Relaxed point defects in In7Te3As5 (Cc)

Each is one defect in a periodic cell, named by the atoms that it adds and removes. Nearby atoms may have rearranged, and its site needn't be the most stable one. Unless it was free, the lattice is the bulk crystal's, which may come from another functional.

Te in place of one As atom (As49In70Te31, charge +1), relaxed in r2SCAN+rVV10:
150
Lattice="-2.5291 -8.6667 -14.1438 -2.5291 8.6667 -14.1438 17.4777 0 -7.0341" pbc="T T T"
Te 12.36 -0.917 -32.893
Te 11.127 0.938 -29.349
As 3.652 1.092 -29.168
Te 7.687 -1.066 -29.051
Te 10.997 -2.954 -29.047
In 2.432 -1.074 -28.276
In 6.121 1.179 -28.325
In 9.996 3.214 -28.314
In 13.628 1.121 -28.233
In 13.641 -3.008 -28.112
Te 9.892 -0.935 -25.833
As 6.221 -3.279 -25.608
As 2.415 -1.078 -25.634
As -1.289 1.06 -25.62
As 13.704 1.054 -25.583
As 2.44 3.232 -25.61
As 13.721 5.378 -25.587
As 13.697 -3.218 -25.508
Te 6.463 1.083 -25.524
Te 9.805 2.968 -25.496
In 8.76 -3.2 -24.782
In 4.892 -1.157 -24.794
In -2.617 -1.066 -24.751
In 12.38 -5.36 -24.69
In 1.219 -3.24 -24.734
In 12.377 -1.058 -24.67
In 1.187 1.087 -24.745
In 12.504 3.222 -24.684
In 4.909 3.319 -24.713
Te 8.636 0.932 -22.292
As 4.97 -5.434 -22.054
As 12.473 -5.379 -22.057
As 1.235 -3.176 -22.089
As -2.515 -1.003 -22.096
As 1.173 1.093 -22.104
As -2.522 3.239 -22.072
As 4.979 3.294 -22.077
As 8.689 5.438 -22.061
Te 8.574 -2.966 -21.961
Te 5.245 -1.049 -21.99
As 12.459 -1.045 -22.028
As 12.443 3.228 -22.047
Te 12.71 7.594 -21.958
In 3.648 1.176 -21.265
In 7.519 3.212 -21.254
In 11.135 -7.496 -21.238
In 7.454 -5.429 -21.167
In 3.71 -3.289 -21.182
In -0.048 -1.059 -21.186
In 14.938 -1.078 -21.182
In 11.136 1.087 -21.169
In -0.042 3.239 -21.179
In 14.926 3.238 -21.191
In 3.779 5.449 -21.157
In 11.154 5.354 -21.165
In 11.269 -3.221 -21.141
Te 7.395 -0.925 -18.76
As -0.066 -1.08 -18.555
As 7.421 7.58 -18.552
As 7.45 -5.434 -18.531
As 3.741 -3.287 -18.544
As 11.215 -3.225 -18.502
As 14.921 -1.099 -18.541
Te 3.975 1.079 -18.462
As 11.213 1.056 -18.518
As -0.047 3.229 -18.544
As 14.9 3.232 -18.546
As 3.723 5.442 -18.519
As 11.222 5.383 -18.527
Te 11.47 -7.588 -18.435
Te -0.163 -5.705 -18.414
Te 14.823 -5.698 -18.413
Te 7.329 2.97 -18.431
In 6.205 -7.583 -17.663
In 6.285 -3.208 -17.723
In 2.415 -1.165 -17.731
In -1.302 1.087 -17.674
In 13.689 1.06 -17.667
In 2.424 3.317 -17.656
In -1.212 5.458 -17.742
In 13.763 5.475 -17.725
In 9.892 7.507 -17.712
In 2.415 7.589 -17.669
In 2.556 -5.446 -17.609
In 9.917 -5.349 -17.632
In -1.274 -3.224 -17.637
In 13.694 -3.24 -17.615
In 9.899 -1.083 -17.645
In 10.024 3.224 -17.61
In 6.206 5.433 -17.636
Te -1.339 -7.725 -15.245
Te 6.149 0.928 -15.224
As 2.483 -5.434 -14.976
As 9.989 -5.375 -14.997
As -1.29 -3.23 -15.004
As 13.705 -3.229 -14.979
As 9.958 -1.056 -14.994
As -1.312 1.087 -15.034
As 13.612 1.079 -15.023
As 9.963 3.23 -14.97
As 2.497 3.292 -15.017
As 6.202 5.442 -14.998
As 2.491 7.629 -15.018
Te 6.085 -2.97 -14.901
Te 2.746 -1.077 -14.926
Te -1.406 5.697 -14.921
In -2.465 -5.453 -14.199
In 1.171 1.161 -14.229
In 5.039 3.214 -14.199
In 1.17 -7.581 -14.13
In 4.969 -5.429 -14.102
In 1.183 -3.307 -14.117
In 16.17 -3.33 -14.078
In 8.78 -3.224 -14.08
In 12.418 -1.105 -14.11
In 16.02 0.971 -14.087
In 8.655 1.082 -14.108
In 12.435 3.241 -14.071
In 8.669 5.36 -14.101
In 1.301 5.462 -14.128
Te 4.908 -0.92 -11.683
As 1.259 -3.284 -11.479
As 12.437 -1.087 -11.471
As 8.736 1.056 -11.458
As 1.26 5.478 -11.479
As 8.732 -3.222 -11.441
Te 1.5 1.062 -11.408
Te 4.851 2.966 -11.372
As 12.449 3.23 -11.443
Te 16.48 1.063 -11.33
In -0.068 3.322 -10.827
In 3.802 -3.211 -10.661
In -0.089 -1.175 -10.672
In 0.045 -5.439 -10.569
In 11.214 -3.234 -10.554
In 14.899 -1.191 -10.608
In 7.422 -1.077 -10.582
In 11.205 1.075 -10.577
In 7.554 3.227 -10.55
Te 3.701 0.927 -8.159
Te 0.261 -1.087 -7.858
As 7.508 -1.061 -7.931
As 11.195 1.087 -7.939
Te -0.004 3.294 -7.94
Te 3.608 -2.97 -7.84
In 9.977 -1.081 -7.046
In 6.22 1.073 -7.044
In 2.797 3.236 -7.037
Te 2.432 -0.925 -4.629
As 6.26 1.057 -4.395

As in place of one Te atom (As51In70Te29, charge -1), relaxed in r2SCAN+rVV10:
150
Lattice="-2.5291 -8.6667 -14.1438 -2.5291 8.6667 -14.1438 17.4777 0 -7.0341" pbc="T T T"
Te 12.367 -0.934 -32.876
Te 11.117 0.933 -29.324
As 3.65 1.09 -29.16
Te 11.058 -2.979 -29.029
Te 7.684 -1.07 -29.049
In 2.423 -1.08 -28.27
In 6.126 1.182 -28.326
In 10.034 3.242 -28.317
In 13.639 1.107 -28.241
Te 9.887 -0.93 -25.799
As 6.218 -3.284 -25.602
As 13.697 -3.23 -25.566
As 2.404 -1.088 -25.628
As -1.296 1.059 -25.604
As 13.703 1.056 -25.586
As 2.428 3.233 -25.603
As 13.709 5.384 -25.646
Te 6.446 1.079 -25.519
Te 9.816 2.978 -25.495
In 8.764 -3.216 -24.784
In 4.877 -1.166 -24.792
In 12.408 -5.373 -24.716
In 1.18 -3.234 -24.709
In -2.604 -1.079 -24.725
In 12.401 -1.08 -24.694
In 1.178 1.082 -24.737
In 12.524 3.239 -24.693
In 4.897 3.323 -24.711
Te 8.646 0.93 -22.273
As 12.475 -5.38 -22.069
As 1.184 -3.231 -22.07
As -2.542 -1.054 -22.073
As 1.158 1.092 -22.096
As 4.973 3.293 -22.071
As 8.686 5.441 -22.059
As 4.958 -5.439 -22.047
Te 8.577 -2.98 -21.96
Te 5.199 -1.072 -21.985
As 12.478 -1.054 -22.039
As 12.46 3.23 -22.044
As -2.568 3.276 -22.05
Te 12.702 7.591 -21.973
In 3.631 1.175 -21.263
In 7.518 3.214 -21.253
In 11.139 -7.496 -21.248
In 7.443 -5.436 -21.163
In 3.653 -3.317 -21.176
In -3.718 -3.245 -21.177
In -0.066 -1.079 -21.207
In 11.16 1.081 -21.167
In -0.085 3.239 -21.192
In 3.751 5.448 -21.161
In 11.159 5.351 -21.165
In 11.281 -3.222 -21.139
In 14.951 -1.082 -21.136
In 14.94 3.231 -21.142
Te 7.405 -0.929 -18.747
As -0.079 -1.087 -18.565
Te -0.168 -5.688 -18.451
As 7.45 -5.439 -18.524
As 3.734 -3.284 -18.537
As 11.226 -3.226 -18.499
As 14.974 -1.085 -18.504
Te 3.957 1.078 -18.459
As 11.232 1.055 -18.515
As -0.058 3.235 -18.549
As 14.948 3.217 -18.505
As 3.713 5.442 -18.516
As 11.234 5.379 -18.525
As 7.418 7.578 -18.546
Te 11.464 -7.592 -18.44
Te 14.834 -5.68 -18.409
Te 7.335 2.977 -18.428
In 6.191 -7.585 -17.657
In 6.28 -3.209 -17.721
In 2.392 -1.167 -17.719
In -1.301 1.085 -17.673
In 13.783 5.444 -17.708
In -1.251 5.461 -17.746
In 9.895 7.497 -17.714
In 2.389 7.588 -17.656
In 2.525 -5.442 -17.618
In 9.922 -5.345 -17.627
In -1.299 -3.235 -17.642
In 13.713 -3.208 -17.601
In 9.916 -1.079 -17.636
In 13.708 1.056 -17.623
In 10.039 3.217 -17.606
In 2.406 3.319 -17.645
In 6.195 5.431 -17.628
Te -1.334 -7.731 -15.238
Te 6.163 0.939 -15.211
As 2.467 -5.429 -14.975
As 10.007 -5.373 -14.989
As -1.294 -3.229 -15.005
As 13.75 -3.215 -14.967
As 9.986 -1.051 -14.983
As -1.322 1.083 -15.034
As 13.737 1.078 -14.987
As 9.993 3.223 -14.963
As 2.483 3.28 -15.005
As 6.203 5.434 -14.988
As 2.478 7.616 -15.001
Te 6.092 -2.976 -14.898
Te 2.718 -1.07 -14.916
Te -1.407 5.688 -14.918
In -2.463 -5.456 -14.196
In 1.142 1.165 -14.164
In 5.023 3.211 -14.18
In 1.164 -7.583 -14.11
In 4.952 -5.431 -14.097
In 1.167 -3.304 -14.079
In 8.795 -3.218 -14.078
In 12.474 -1.075 -14.132
In 8.672 1.082 -14.104
In 12.492 3.21 -14.093
In 8.678 5.343 -14.098
In 1.29 5.446 -14.09
Te 4.907 -0.936 -11.681
As 12.445 -1.087 -11.48
As 8.735 1.054 -11.45
As 12.458 3.227 -11.451
As 1.22 -3.243 -11.449
As 8.734 -3.223 -11.435
Te 1.46 1.055 -11.375
Te 16.469 1.066 -11.394
Te 4.841 2.97 -11.354
As 1.227 5.439 -11.449
In 3.759 -3.214 -10.657
In 11.223 -3.226 -10.557
In 14.928 -1.173 -10.643
In 7.415 -1.081 -10.574
In 11.216 1.073 -10.585
In -0.057 3.305 -10.561
In 0.064 -5.428 -10.541
In 7.542 3.222 -10.546
In -0.084 -1.163 -10.399
Te 3.652 0.922 -8.136
As 7.488 -1.053 -7.919
As 11.192 1.085 -7.941
As -0.028 3.237 -7.926
Te 3.583 -2.963 -7.834
As 0.339 -1.082 -7.828
In -1.2 0.938 -7.219
In -1.189 -3.097 -7.138
In 2.515 3.213 -7.141
In 9.962 -1.079 -7.045
In 6.166 1.084 -7.043
Te 2.425 -0.941 -4.65
As 6.245 1.056 -4.387
